Relaxed structures: Ge/In0.0625Al0.25Ga0.6875As0.75P0.25 on Ge(110)

Each layer is strained to the substrate's lattice, and an alloy is one quasirandom cell.

Bulk In0.0625Al0.25Ga0.6875As0.75P0.25, strained in its (110) plane (4 Al, 12 As, 11 Ga, 1 In and 4 P atoms), relaxed in r2SCAN+rVV10:
32
Lattice="7.9903 0 0 0 11.3 0 0 0 7.9461" pbc="T T T"
Ga 3.97 0.034 1.006
Ga 0.025 0.069 0.965
As 1.988 4.2 0.997
As 6.002 4.224 0.986
Al 0.015 5.645 1.016
Ga 3.98 5.631 1.011
As 1.99 9.897 0.983
As 6 9.983 1.077
As 0.02 1.429 2.999
As 3.974 1.429 3.002
Ga 5.993 2.814 2.991
Ga 1.996 2.851 3.031
As 0.004 7.084 3.001
As 3.99 7.08 3.004
Ga 1.991 8.523 3.026
Ga 5.999 8.522 3.036
Ga 0.055 5.592 4.945
P 5.999 9.984 4.886
Ga 3.983 11.254 4.949
P 1.989 4.205 4.963
As 6 4.225 4.978
Ga 3.938 5.578 4.954
P 1.993 9.906 4.97
Ga 0.013 11.286 4.984
P 0.01 1.4 6.925
As 3.987 1.407 6.926
Al 1.955 2.803 6.901
Al 6.037 2.766 6.945
As 0.104 6.99 6.937
As 3.894 6.99 6.935
Al 1.998 8.508 6.9
In 5.993 8.49 6.907

A superlattice of the two layers (8 Al, 24 As, 22 Ga, 64 Ge, 2 In and 8 P atoms), relaxed in r2SCAN:
128
Lattice="7.9903 0 0 0 11.3 0 0 0 31.8727" pbc="T T T"
Ge 6.005 4.237 0.94
Ge 1.993 9.92 0.935
Ge 0.028 0.088 1.002
Ge 1.988 4.205 0.952
Ge 0.018 5.645 1.048
Ge 3.979 5.625 1.031
Ge 5.999 10.012 1.05
Ge 3.968 0.056 1.056
Ge 0.006 1.528 2.99
Ge 3.988 1.527 3.009
Ge 1.997 2.932 3.025
Ge 5.993 2.932 3.002
Ge 0.002 7.157 2.98
Ge 3.993 7.154 2.962
Ge 1.994 8.576 2.979
Ge 5.996 8.575 3.015
Ge 3.996 0.084 4.987
Ge 7.988 0.08 4.971
Ge 1.998 4.345 5.01
Ge 5.991 4.332 5.002
Ge 7.987 5.748 4.987
Ge 3.998 5.753 4.98
Ge 1.999 9.97 4.991
Ge 5.991 9.966 5.021
Ge 0 1.501 6.973
Ge 3.994 1.501 6.983
Ge 1.997 2.918 6.998
Ge 5.992 2.915 6.996
Ge 3.995 7.155 6.987
Ge 7.989 7.155 6.989
Ge 1.997 8.567 6.997
Ge 5.992 8.566 7.019
Ge 0 0.093 8.979
Ge 3.993 0.092 8.983
Ge 1.996 4.325 9.002
Ge 5.993 4.325 8.998
Ge 0 5.739 8.983
Ge 3.994 5.738 8.982
Ge 1.997 9.978 8.998
Ge 5.992 9.981 9.009
Ge 0 1.501 10.98
Ge 3.993 1.503 10.979
Ge 1.996 2.914 11.004
Ge 5.992 2.913 10.999
Ge -0.001 7.15 10.98
Ge 3.994 7.15 10.982
Ge 1.997 8.564 11.001
Ge 5.992 8.565 11.005
Ge 0 0.1 12.983
Ge 3.993 0.101 12.978
Ge 1.995 4.335 13.002
Ge 5.994 4.335 12.995
Ge 3.994 5.745 12.982
Ge 0 5.752 12.983
Ge 1.998 9.985 13.002
Ge 5.991 9.989 12.997
Ge 5.997 8.509 14.946
Ge 3.996 1.449 15.01
Ge 7.989 1.45 15.019
Ge 1.998 2.861 14.965
Ge 5.991 2.862 14.956
Ge 3.997 7.103 15.009
Ge 7.987 7.093 15.019
Ge 1.992 8.503 14.959
Ga 3.992 11.278 16.946
As 2.004 4.215 17.02
As 5.986 4.203 17.016
Al 7.988 5.629 16.991
Ga 3.996 5.658 16.968
As 1.998 9.847 17.015
As 5.991 9.844 17
Ga 0.002 11.276 16.959
As 0.016 1.331 18.996
As 3.979 1.326 18.982
Ga 5.99 2.715 18.974
Ga 2 2.755 19
As 0.008 7 19.017
As 3.988 6.996 19.028
Ga 1.996 8.432 19.034
Ga 5.994 8.421 19.008
P 6.002 9.91 20.841
P 1.989 4.106 20.94
Ga 0.059 5.5 20.944
Ga 3.984 11.173 20.941
As 6 4.137 20.956
Ga 3.935 5.483 20.953
P 1.991 9.83 20.961
Ga 0.014 11.212 20.986
P 0.009 1.319 22.923
As 3.989 1.324 22.915
Al 1.955 2.713 22.88
Al 6.039 2.681 22.924
As 0.107 6.906 22.926
As 3.892 6.906 22.921
Al 1.998 8.423 22.879
In 5.993 8.403 22.86
As 1.988 4.118 24.909
As 6.002 4.142 24.9
Ga 3.98 5.546 24.938
Al 0.015 5.559 24.947
As 1.991 9.814 24.9
Ga 3.973 11.246 24.934
Ga 0.024 11.279 24.896
As 6.001 9.892 24.982
As 0.019 1.343 26.926
As 3.976 1.344 26.93
Ga 5.994 2.729 26.898
Ga 1.996 2.762 26.934
As 0.006 6.998 26.931
As 3.99 6.994 26.931
Ga 1.992 8.435 26.932
Ga 5.999 8.433 26.942
P 5.999 9.887 28.789
P 1.989 4.114 28.859
As 6 4.135 28.88
Ga 0.056 5.497 28.87
Ga 3.938 5.484 28.874
P 1.993 9.814 28.865
Ga 0.01 11.187 28.902
Ga 3.986 11.154 28.869
P 0.01 1.326 30.831
As 3.989 1.345 30.834
Al 1.948 2.748 30.814
As 0.094 6.935 30.841
As 3.902 6.932 30.836
Al 1.998 8.455 30.816
Al 6.046 2.709 30.866
In 5.992 8.465 30.867
